Relaxed structures from a DFT study of the etch step (*O)2SiF2 + CF3(g) → (*O)SiF2(CF3) + *O• (CF3• breaking the Si-O back bond, from the Si side) on amorphous SiO2 with 4.1 F per nm²

They can include metastable forms, forms that only their symmetry keeps from distorting, and reference structures, such as a clean host or a free molecule. Many lattices were held, and may come from another functional. Learned potentials proposed many of the starting structures, and made any amorphous part.

A slab (1 C, 9 F, 6 H, 54 O and 29 Si atoms, net moment 1 μB), relaxed in r2SCAN+rVV10 with the first 34 atoms held:
99
Lattice="12.0481 0 0 -0.1842 12.0409 0 0 0 25" pbc="T T F"
H 6.495 8.504 6
H 1.397 2.37 6.221
H 5.891 4.253 6.189
H 11.44 11.547 6.235
O 0.269 11.591 6.618
O 0.771 2.226 6.933
O 8.161 3.645 7.092
H 10.633 4.226 7.212
Si 6.606 3.958 7.436
Si 6.571 8.685 7.449
Si 0.771 0.764 7.654
O 7.192 10.182 7.744
H 2.94 4.14 7.884
Si 9.444 3.98 8.027
O 5.941 2.668 8.148
O 7.549 7.546 8.092
O 5.076 8.57 8.086
O 2.237 0.405 8.21
O 6.488 5.182 8.481
O 9.145 0.083 8.704
O 11.695 0.874 8.784
O 9.067 5.368 8.81
O 3.884 10.753 8.875
O 9.703 2.679 8.951
Si 7.654 6.183 8.968
Si 7.948 10.878 9.001
Si 3.326 0.06 9.347
Si 10.2 1.178 9.301
Si 4.285 9.267 9.312
O 8.806 9.659 9.647
O 2.968 8.441 9.835
O 6.863 11.426 10.101
O 5.329 9.28 10.562
O 2.308 11.819 10.685
Si 3.013 4.297 9.329
O 3.008 5.892 9.466
O 4.471 1.163 9.659
Si 5.359 2.516 9.661
O 4.383 3.749 9.99
O 1.804 3.589 10.147
O 7.307 6.457 10.519
Si 2.849 7.023 10.577
O 6.539 2.622 10.781
O 10.346 1.098 10.903
Si 9.182 9.482 11.223
O 1.403 6.797 11.284
O 10.661 10.026 11.497
O 11.737 3.282 11.552
O 4.129 7.034 11.587
Si 1.307 3.314 11.668
O 9.01 7.965 11.737
Si 7.101 11.496 11.71
O 9.047 3.185 11.757
Si 10.459 2.368 11.914
Si 4.971 8.397 11.921
Si 7.613 2.445 11.977
Si 7.666 7.084 11.956
Si 2.001 0.289 12.135
O 7.959 0.87 12.056
O 8.143 10.348 12.101
O 1.965 1.923 12.215
O 0.313 11.821 12.347
O 6.407 7.953 12.522
O 1.712 4.579 12.633
Si 1.176 6.117 12.745
O 5.845 11.363 12.729
Si 11.411 10.613 12.801
O 3.996 9.26 12.875
O 7.99 5.925 13.026
O 11.703 6.107 13.34
O 0.235 9.36 13.334
O 2.74 11.612 13.26
O 10.724 1.834 13.404
O 7.093 2.815 13.471
O 1.922 7.184 13.732
O 10.36 11.257 13.874
Si 3.355 10.28 13.963
Si 1.133 8.481 14.36
Si 5.895 11.388 14.373
Si 10.264 0.711 14.46
Si 8.534 5.675 14.511
F 9.176 4.234 14.581
O 8.739 1.059 14.846
Si 7.373 1.925 14.814
F 7.124 10.528 14.848
O 6.184 0.843 14.935
Si 11.297 6.493 14.883
O 9.699 6.71 14.932
O 2.269 9.497 14.885
O 4.543 10.746 14.941
O 0.054 7.815 15.383
F 7.35 5.772 15.528
F 11.138 0.854 15.758
F 11.692 5.294 15.82
F 7.298 2.881 16.05
C 9.181 5.245 17.957
F 8.752 6.486 18.116
F 8.314 4.373 18.431
F 10.374 5.082 18.499

A slab (1 C, 9 F, 6 H, 54 O and 29 Si atoms, net moment 1 μB), relaxed in r2SCAN+rVV10 with the first 34 atoms held:
99
Lattice="12.0481 0 0 -0.1842 12.0409 0 0 0 25" pbc="T T F"
H 6.495 8.504 6
H 1.397 2.37 6.221
H 5.891 4.253 6.189
H 11.44 11.547 6.235
O 0.269 11.591 6.618
O 0.771 2.226 6.933
O 8.161 3.645 7.092
H 10.633 4.226 7.212
Si 6.606 3.958 7.436
Si 6.571 8.685 7.449
Si 0.771 0.764 7.654
O 7.192 10.182 7.744
H 2.94 4.14 7.884
Si 9.444 3.98 8.027
O 5.941 2.668 8.148
O 7.549 7.546 8.092
O 5.076 8.57 8.086
O 2.237 0.405 8.21
O 6.488 5.182 8.481
O 9.145 0.083 8.704
O 11.695 0.874 8.784
O 9.067 5.368 8.81
O 3.884 10.753 8.875
O 9.703 2.679 8.951
Si 7.654 6.183 8.968
Si 7.948 10.878 9.001
Si 3.326 0.06 9.347
Si 10.2 1.178 9.301
Si 4.285 9.267 9.312
O 8.806 9.659 9.647
O 2.968 8.441 9.835
O 6.863 11.426 10.101
O 5.329 9.28 10.562
O 2.308 11.819 10.685
Si 3.015 4.296 9.331
O 3.002 5.891 9.468
O 4.471 1.165 9.659
Si 5.363 2.515 9.666
O 4.388 3.751 9.99
O 1.81 3.588 10.156
O 7.286 6.462 10.514
Si 2.844 7.023 10.578
O 6.534 2.615 10.802
O 10.349 1.091 10.903
Si 9.186 9.465 11.223
O 1.399 6.793 11.29
O 10.671 9.985 11.515
O 11.738 3.276 11.558
O 4.125 7.034 11.587
O 9.052 3.182 11.742
Si 1.307 3.31 11.674
O 8.993 7.943 11.719
Si 7.108 11.484 11.706
Si 10.46 2.362 11.912
Si 4.952 8.408 11.918
Si 7.626 2.433 11.985
Si 7.63 7.098 11.952
Si 2.003 0.282 12.14
O 7.962 0.857 12.068
O 8.155 10.341 12.097
O 1.955 1.916 12.221
O 0.322 11.791 12.357
O 6.39 7.993 12.522
O 1.706 4.576 12.644
O 5.84 11.337 12.706
Si 1.188 6.119 12.757
Si 11.413 10.587 12.818
O 3.961 9.267 12.855
O 7.869 5.944 13.044
O 2.752 11.625 13.272
O 10.699 1.835 13.41
O 11.718 6.092 13.376
O 0.234 9.34 13.376
O 7.17 2.809 13.498
O 1.947 7.188 13.727
O 10.359 11.249 13.876
Si 3.366 10.286 13.964
Si 5.91 11.375 14.348
Si 1.171 8.478 14.384
Si 10.267 0.701 14.469
O 9.718 7.248 14.469
Si 7.627 5.598 14.593
F 6.174 4.998 14.71
Si 7.378 1.896 14.838
Si 11.209 6.636 14.83
F 7.175 10.573 14.815
O 6.168 0.838 14.888
O 8.749 1.041 14.892
O 2.295 9.505 14.902
O 4.576 10.713 14.931
F 8.746 4.574 15.013
O 0.143 7.783 15.438
F 6.961 8.073 15.541
F 11.168 0.85 15.748
F 11.137 5.481 15.882
C 7.512 6.926 15.981
F 7.252 2.789 16.117
F 8.696 7.255 16.576
F 6.728 6.459 16.972

A slab (1 C, 9 F, 6 H, 54 O and 29 Si atoms, net moment 1 μB), relaxed in r2SCAN+rVV10 with the first 34 atoms held:
99
Lattice="12.0481 0 0 -0.1842 12.0409 0 0 0 25" pbc="T T F"
H 6.495 8.504 6
H 1.397 2.37 6.221
H 5.891 4.253 6.189
H 11.44 11.547 6.235
O 0.269 11.591 6.618
O 0.771 2.226 6.933
O 8.161 3.645 7.092
H 10.633 4.226 7.212
Si 6.606 3.958 7.436
Si 6.571 8.685 7.449
Si 0.771 0.764 7.654
O 7.192 10.182 7.744
H 2.94 4.14 7.884
Si 9.444 3.98 8.027
O 5.941 2.668 8.148
O 7.549 7.546 8.092
O 5.076 8.57 8.086
O 2.237 0.405 8.21
O 6.488 5.182 8.481
O 9.145 0.083 8.704
O 11.695 0.874 8.784
O 9.067 5.368 8.81
O 3.884 10.753 8.875
O 9.703 2.679 8.951
Si 7.654 6.183 8.968
Si 7.948 10.878 9.001
Si 3.326 0.06 9.347
Si 10.2 1.178 9.301
Si 4.285 9.267 9.312
O 8.806 9.659 9.647
O 2.968 8.441 9.835
O 6.863 11.426 10.101
O 5.329 9.28 10.562
O 2.308 11.819 10.685
Si 3.013 4.296 9.329
O 3.008 5.892 9.464
O 4.471 1.163 9.659
Si 5.359 2.516 9.66
O 4.383 3.749 9.99
O 1.805 3.587 10.146
O 7.309 6.456 10.52
Si 2.848 7.022 10.575
O 6.54 2.62 10.776
O 10.347 1.099 10.903
Si 9.182 9.482 11.223
O 1.402 6.795 11.28
O 10.659 10.029 11.502
O 11.737 3.283 11.551
O 4.128 7.032 11.585
Si 1.307 3.313 11.668
O 9.011 7.964 11.735
Si 7.101 11.495 11.71
O 9.046 3.185 11.755
Si 10.459 2.371 11.913
Si 4.971 8.395 11.92
Si 7.612 2.443 11.974
Si 7.667 7.084 11.956
Si 2.001 0.287 12.136
O 7.96 0.869 12.057
O 8.141 10.345 12.102
O 1.963 1.921 12.215
O 0.314 11.818 12.353
O 6.407 7.951 12.521
O 1.715 4.578 12.631
Si 1.177 6.116 12.742
O 5.843 11.362 12.726
Si 11.404 10.616 12.81
O 3.996 9.257 12.875
O 7.995 5.928 13.029
O 11.706 6.101 13.341
O 2.743 11.61 13.259
O 10.722 1.841 13.405
O 0.218 9.359 13.351
O 7.084 2.814 13.464
O 1.921 7.186 13.727
O 10.351 11.267 13.876
Si 3.355 10.276 13.962
Si 1.128 8.477 14.364
Si 5.893 11.386 14.371
Si 10.259 0.723 14.464
Si 8.535 5.668 14.513
F 9.167 4.221 14.569
Si 7.362 1.928 14.808
F 7.125 10.53 14.845
O 6.179 0.842 14.931
O 8.734 1.073 14.851
Si 11.305 6.477 14.888
O 9.708 6.689 14.948
O 2.267 9.493 14.884
O 4.543 10.741 14.941
O 0.062 7.797 15.391
F 7.351 5.771 15.529
F 11.136 0.862 15.761
F 11.707 5.268 15.812
F 7.267 2.89 16.04
F 9.846 3.221 17.42
C 9.294 4.385 17.709
F 10.151 5.183 18.324
F 8.193 4.236 18.418

A slab (1 C, 9 F, 6 H, 54 O and 29 Si atoms, net moment 1 μB), relaxed in r2SCAN+rVV10 with the first 34 atoms held:
99
Lattice="12.0481 0 0 -0.1842 12.0409 0 0 0 25" pbc="T T F"
H 6.495 8.504 6
H 1.397 2.37 6.221
H 5.891 4.253 6.189
H 11.44 11.547 6.236
O 0.269 11.591 6.618
O 0.771 2.226 6.933
O 8.161 3.645 7.092
H 10.633 4.226 7.212
Si 6.606 3.958 7.436
Si 6.571 8.685 7.449
Si 0.771 0.764 7.654
O 7.192 10.182 7.744
H 2.94 4.14 7.884
Si 9.444 3.98 8.027
O 5.941 2.668 8.148
O 7.549 7.546 8.092
O 5.076 8.57 8.086
O 2.237 0.405 8.21
O 6.488 5.182 8.481
O 9.145 0.083 8.704
O 11.695 0.874 8.784
O 9.067 5.368 8.81
O 3.884 10.753 8.875
O 9.703 2.679 8.951
Si 7.654 6.183 8.968
Si 7.948 10.878 9.001
Si 3.326 0.06 9.347
Si 10.2 1.178 9.301
Si 4.285 9.267 9.312
O 8.806 9.659 9.647
O 2.968 8.441 9.835
O 6.863 11.426 10.101
O 5.329 9.28 10.562
O 2.308 11.819 10.685
Si 3.011 4.297 9.33
O 3.002 5.892 9.471
O 4.471 1.164 9.66
Si 5.359 2.517 9.662
O 4.383 3.75 9.989
O 1.804 3.587 10.148
O 7.303 6.462 10.516
Si 2.847 7.025 10.581
O 6.538 2.623 10.783
O 10.347 1.097 10.903
Si 9.183 9.481 11.222
O 1.403 6.8 11.293
O 10.663 10.023 11.493
O 11.737 3.282 11.553
O 4.128 7.035 11.589
Si 1.307 3.314 11.669
O 9.009 7.964 11.736
Si 7.102 11.495 11.71
O 9.048 3.183 11.755
Si 10.46 2.367 11.913
Si 4.972 8.398 11.922
Si 7.614 2.444 11.977
Si 7.664 7.084 11.953
Si 2.002 0.289 12.135
O 7.959 0.869 12.055
O 8.146 10.347 12.101
O 1.965 1.923 12.216
O 0.314 11.821 12.344
O 6.407 7.952 12.523
O 1.714 4.578 12.635
O 5.848 11.36 12.732
Si 1.178 6.116 12.754
Si 11.414 10.61 12.797
O 3.998 9.261 12.878
O 7.989 5.914 13.011
O 0.241 9.358 13.325
O 2.741 11.613 13.26
O 10.726 1.831 13.403
O 11.708 6.099 13.356
O 7.099 2.813 13.474
O 1.923 7.181 13.743
O 10.364 11.252 13.871
Si 3.355 10.28 13.964
Si 1.131 8.482 14.36
Si 5.897 11.386 14.377
Si 10.268 0.706 14.458
F 9.208 4.22 14.544
Si 8.541 5.65 14.489
O 8.742 1.049 14.843
Si 7.379 1.92 14.815
O 6.187 0.843 14.937
Si 11.291 6.497 14.893
O 9.689 6.699 14.924
O 2.268 9.498 14.886
F 7.122 10.523 14.856
O 4.542 10.748 14.943
O 0.045 7.824 15.381
F 7.357 5.71 15.508
F 11.143 0.848 15.755
F 11.679 5.31 15.849
F 7.317 2.874 16.054
F 8.051 8.189 17.142
C 8.769 7.305 17.81
F 10.051 7.642 17.821
F 8.308 7.14 19.035

A slab (1 C, 9 F, 6 H, 54 O and 29 Si atoms, net moment 1 μB), relaxed in r2SCAN+rVV10 with the first 34 atoms held:
99
Lattice="12.0481 0 0 -0.1842 12.0409 0 0 0 25" pbc="T T F"
H 6.495 8.504 6
H 1.397 2.37 6.221
H 5.891 4.253 6.189
H 11.44 11.547 6.236
O 0.269 11.59 6.618
O 0.771 2.226 6.933
O 8.161 3.645 7.092
H 10.634 4.226 7.212
Si 6.606 3.958 7.436
Si 6.571 8.685 7.449
Si 0.771 0.764 7.654
O 7.192 10.182 7.744
H 2.94 4.14 7.884
Si 9.444 3.98 8.027
O 5.941 2.668 8.148
O 7.549 7.546 8.092
O 5.076 8.57 8.086
O 2.237 0.405 8.21
O 6.488 5.182 8.481
O 9.145 0.083 8.704
O 11.695 0.874 8.784
O 9.067 5.368 8.81
O 3.884 10.753 8.875
O 9.703 2.679 8.951
Si 7.654 6.183 8.968
Si 7.948 10.878 9
Si 3.326 0.06 9.346
Si 10.2 1.178 9.301
Si 4.285 9.267 9.312
O 8.806 9.659 9.647
O 2.968 8.441 9.835
O 6.863 11.426 10.101
O 5.329 9.28 10.562
O 2.308 11.819 10.685
Si 3.014 4.299 9.33
O 3.006 5.894 9.472
O 4.471 1.165 9.66
Si 5.361 2.517 9.663
O 4.384 3.751 9.99
O 1.808 3.59 10.15
O 7.299 6.471 10.506
Si 2.834 7.026 10.58
O 6.537 2.625 10.788
O 10.353 1.101 10.902
Si 9.172 9.464 11.228
O 1.381 6.797 11.275
O 11.73 3.294 11.539
O 10.66 9.978 11.518
O 4.106 7.045 11.6
O 9.053 3.204 11.744
Si 1.298 3.32 11.667
Si 7.111 11.508 11.71
O 8.98 7.949 11.756
Si 10.459 2.377 11.905
Si 4.953 8.406 11.924
O 7.981 0.881 12.039
Si 7.623 2.456 11.976
Si 7.624 7.08 11.958
Si 1.991 0.286 12.133
O 8.141 10.347 12.1
O 1.938 1.92 12.214
O 0.314 11.784 12.342
O 6.387 7.963 12.529
O 1.688 4.587 12.636
Si 1.159 6.129 12.746
O 5.859 11.401 12.74
Si 11.404 10.588 12.817
O 3.999 9.29 12.874
O 7.813 5.837 13.021
O 2.736 11.63 13.265
O 10.716 1.851 13.401
O 11.694 6.133 13.373
O 0.206 9.343 13.404
O 7.139 2.819 13.478
O 1.939 7.194 13.707
O 10.348 11.264 13.86
Si 3.363 10.303 13.968
Si 1.161 8.471 14.387
Si 5.904 11.423 14.385
Si 10.276 0.715 14.456
Si 7.402 1.946 14.826
O 8.758 1.063 14.863
Si 11.324 6.487 14.927
O 2.292 9.502 14.89
F 7.124 10.549 14.859
O 4.547 10.784 14.943
O 6.205 0.874 14.964
O 9.762 6.829 15.062
F 7.281 7.566 15.179
O 0.159 7.754 15.45
F 11.176 0.859 15.735
F 11.644 5.231 15.817
F 7.381 2.94 16.033
Si 8.548 7.208 16.032
F 9.532 9.717 16.293
F 8.194 6.033 17.006
C 9.036 8.727 17.073
F 8.006 9.243 17.771
F 10.005 8.403 17.961
